Relaxed structures from a DFT study of these cases:
- HfCl4 adsorbed on a full inhibitor layer of butylphosphonic acid (bound by BuPO3H2 + H* → PC4H10O3* + H2; 5.1 per nm²) on Si(100)-(2×1), with one H on each dimer atom
- the reaction [C4H9O3P]H* + HfCl4 → [C4H9O3P]HfCl3* + HCl at a full inhibitor layer of butylphosphonic acid (bound by BuPO3H2 + H* → PC4H10O3* + H2; 5.1 per nm²) on Si(100)-(2×1), with one H on each dimer atom
- the reaction Si-H* + HfCl4 → Si-Cl* + HfHCl3 at a full inhibitor layer of butylphosphonic acid (bound by BuPO3H2 + H* → PC4H10O3* + H2; 5.1 per nm²) on Si(100)-(2×1), with one H on each dimer atom
- HfCl4 adsorbed on a full inhibitor layer of butylphosphonic acid (bound by BuPO3H2 + H* → PC4H10O3* + H2; 5.1 per nm²), less one molecule per cell, on Si(100)-(2×1), with one H on each dimer atom
- the reaction [C4H9O3P]H* + HfCl4 → [C4H9O3P]HfCl3* + HCl at a full inhibitor layer of butylphosphonic acid (bound by BuPO3H2 + H* → PC4H10O3* + H2; 5.1 per nm²), less one molecule per cell, on Si(100)-(2×1), with one H on each dimer atom
- the reaction Si-H* + HfCl4 → Si-Cl* + HfHCl3 at a full inhibitor layer of butylphosphonic acid (bound by BuPO3H2 + H* → PC4H10O3* + H2; 5.1 per nm²), less one molecule per cell, on Si(100)-(2×1), with one H on each dimer atom

They can include metastable forms and reference structures, such as a clean host or a free molecule. Learned potentials proposed many of the starting structures, and made any amorphous part.

A slab (C20Cl3H68HfO15P5Si56), relaxed in r2SCAN+rVV10 with the first 32 atoms held:
168
Lattice="10.8715 0 0 0 10.8715 0 0 0 32.5" pbc="T T F"
H 0.806 0.806 6.005
H 6.239 0.804 6
H 1.912 1.912 6.005
H 7.35 1.914 6
H 3.524 3.524 6.005
H 8.957 3.522 6
H 4.63 4.63 6.005
H 10.068 4.632 6
H 0.804 6.239 6
H 6.242 6.242 6.005
H 7.348 7.348 6.005
H 1.914 7.35 6
H 3.522 8.957 6
H 8.959 8.959 6.005
H 4.632 10.068 6
H 10.066 10.066 6.005
Si 0 0 6.928
Si 5.436 0 6.928
Si 2.718 2.718 6.928
Si 8.154 2.718 6.928
Si 0 5.436 6.928
Si 5.436 5.436 6.928
Si 2.718 8.154 6.928
Si 8.154 8.154 6.928
Si 4.077 1.359 8.287
Si 9.513 1.359 8.287
Si 1.359 4.077 8.287
Si 6.795 4.077 8.287
Si 4.077 6.795 8.287
Si 9.513 6.795 8.287
Si 1.359 9.513 8.287
Si 6.795 9.513 8.287
Si 8.128 0.025 9.643
Si 5.461 2.7 9.643
Si 2.711 5.445 9.646
Si 8.17 5.409 9.64
Si 0.031 8.127 9.63
Si 5.41 8.184 9.649
Si 2.73 10.857 9.642
Si 10.843 2.74 9.65
Si 1.349 1.355 10.934
Si 4.091 4.068 10.945
Si 6.796 6.796 10.917
Si 9.527 9.514 10.897
Si 6.79 1.367 11.082
Si 9.482 4.059 11.085
Si 1.369 6.79 11.057
Si 4.077 9.541 11.08
Si 8.185 8.15 12.207
Si 10.846 -0.001 12.253
Si 2.733 2.685 12.257
Si 5.455 5.445 12.263
Si 0.002 5.421 12.425
Si 2.712 8.174 12.449
Si 5.426 0.037 12.495
Si 8.131 2.696 12.52
Si 1.397 3.987 13.665
Si 4.131 6.768 13.704
Si 9.496 6.859 13.682
Si 6.898 9.472 13.659
Si 1.276 9.569 13.716
Si 9.546 1.246 13.775
Si 4.011 1.44 13.818
Si 6.699 4.127 13.78
Si 6.022 7.65 14.804
Si 2.159 0.494 14.945
Si 0.481 2.211 14.913
Si 3.127 5.006 14.865
Si 7.687 5.968 14.851
Si 4.837 3.318 14.996
Si 10.393 8.613 14.96
Si 8.669 10.273 14.993
O 7.158 1.756 16.062
H 0.17 2.56 16.317
O 2.564 5.633 16.306
H 7.837 2.466 16.351
H 5.078 3.086 16.432
H 10.417 4.611 16.43
O 0.086 5.424 16.351
O 6.051 8.032 16.431
H 10.771 8.254 16.355
O 8.007 5.932 16.519
O 8.198 10.466 16.608
O 2.391 10.85 16.558
O 8.763 3.548 16.846
O 5.666 10.793 16.969
P 7.005 0.554 17.066
P 1.38 5.319 17.297
P 8.099 4.716 17.517
H 3.134 2.673 17.602
H 4.402 9.461 17.579
P 5.333 7.588 17.742
O 4.906 6.16 17.754
O 4.102 8.561 17.84
H 5.921 5.12 17.89
P 2.178 0.572 17.984
H 4.344 1.43 18.007
O 1.441 4.009 17.967
O 6.65 4.379 17.958
H 1.912 7.551 17.987
O 0.731 1.035 18.239
C 3.367 1.843 18.273
C 1.366 6.713 18.428
H 0.328 7.032 18.553
C 7.382 1.194 18.708
H 7.03 2.229 18.653
H 8.467 1.244 18.83
H 10.025 4.804 18.862
H 9.169 6.347 18.894
H 6.893 8.93 18.901
C 9.035 5.263 18.95
H 7.26 7.224 19.03
C 6.447 7.952 19.082
O 2.314 10.363 19.082
H 3.983 4.304 19.293
H 3.027 6.089 19.649
H 5.634 0.371 19.673
C 3.308 2.323 19.723
H 5.269 3.185 19.653
C 1.965 6.313 19.782
Cl 9.74 9.394 19.772
C 6.697 0.515 19.897
H 2.29 2.659 19.953
C 4.263 3.483 19.958
Hf 0.573 0.086 20.112
H 1.497 5.383 20.121
H 7.12 10.396 20.058
H 8.285 3.77 20.313
C 8.417 4.855 20.288
H 3.556 1.499 20.401
H 7.414 5.284 20.391
C 5.737 7.876 20.438
H 5.174 6.936 20.499
H 2.346 8.287 20.516
H 4.995 8.68 20.508
C 1.798 7.396 20.834
Cl 10.418 2.064 20.865
H 0.742 7.677 20.893
H 6.527 2.344 21.022
C 6.847 1.312 21.191
H 10.291 4.847 21.331
C 4.266 3.94 21.407
H 9.43 6.368 21.438
H 7.906 1.364 21.457
C 9.294 5.28 21.459
H 7.454 7.169 21.515
H 4.967 4.763 21.566
C 6.703 7.956 21.614
H 7.257 8.898 21.568
H 3.275 4.282 21.711
H 5 0.59 22.089
H 4.553 3.126 22.078
H 3.329 6.692 22.199
C 2.272 6.96 22.212
Cl 1.672 10.563 22.156
C 6.056 0.715 22.346
H 1.713 6.086 22.558
H 6.443 10.606 22.626
H 8.629 3.754 22.839
C 8.71 4.843 22.794
H 7.708 5.256 22.942
H 2.138 7.758 22.944
C 5.997 7.827 22.956
H 5.534 6.843 23.062
H 5.206 8.573 23.061
H 6.109 1.352 23.23
H 9.331 5.168 23.63
H 6.695 7.955 23.785
